Relaxed point defects in Cu2HgSnTeSe3 (Cm)

Each is one defect in a periodic cell, named by the atoms that it adds and removes. Nearby atoms may have rearranged, and its site needn't be the most stable one. Unless it was free, the lattice is the bulk crystal's, which may come from another functional.

One Cu vacancy (Cu11Hg6Se18Sn6Te6), relaxed in r2SCAN+rVV10:
47
Lattice="-4.1594 -8.3806 5.8129 -8.4329 4.1903 -5.8375 25.1845 -8.3806 0.0492" pbc="T T T"
Se 6.263 -2.147 -4.615
Se -6.326 2.061 -4.636
Sn 6.224 -4.192 -3.007
Hg 10.499 -4.184 -2.98
Sn 14.552 -4.17 -3.004
Sn -6.404 0.021 -3.035
Hg -1.988 -0.001 -2.952
Sn 1.967 -0.045 -2.995
Se 4.214 -4.169 -1.365
Se 8.37 -8.388 -1.347
Se 16.8 -8.389 -1.326
Se -4.183 -4.197 -1.344
Te -0.053 -4.199 -1.268
Se 12.603 -4.237 -1.299
Te -4.254 0.007 -1.292
Se 0.064 0.085 -1.3
Te 8.341 -4.18 -1.223
Te 12.483 -8.588 -1.132
Cu 0.027 -1.944 -0.056
Cu 0.01 -6.425 0.008
Cu 8.41 -6.421 0.031
Cu 16.788 -6.398 0.007
Cu 12.609 -6.289 -0.042
Cu 4.219 -6.156 -0.017
Cu -4.15 -2.206 -0.002
Cu 4.216 -2.196 0.011
Cu 8.404 -10.356 0.059
Cu 16.823 -10.34 0.094
Cu -4.178 -6.161 0.05
Se 10.514 -10.585 1.167
Se 6.278 -10.412 1.213
Se 14.685 -10.327 1.17
Se -2.077 -6.355 1.241
Se 6.296 -6.329 1.225
Se 10.516 -6.26 1.22
Se -6.298 -6.213 1.224
Se 2.117 -6.215 1.194
Se 18.931 -10.537 1.255
Se 23.12 -10.437 1.265
Hg 14.727 -12.442 2.752
Hg 10.521 -8.489 2.777
Hg 2.142 -8.378 2.803
Sn 6.229 -8.375 2.826
Sn 18.852 -12.556 2.9
Hg 23.009 -12.546 2.93
Te 12.571 -12.563 4.535
Te -0.015 -8.358 4.549
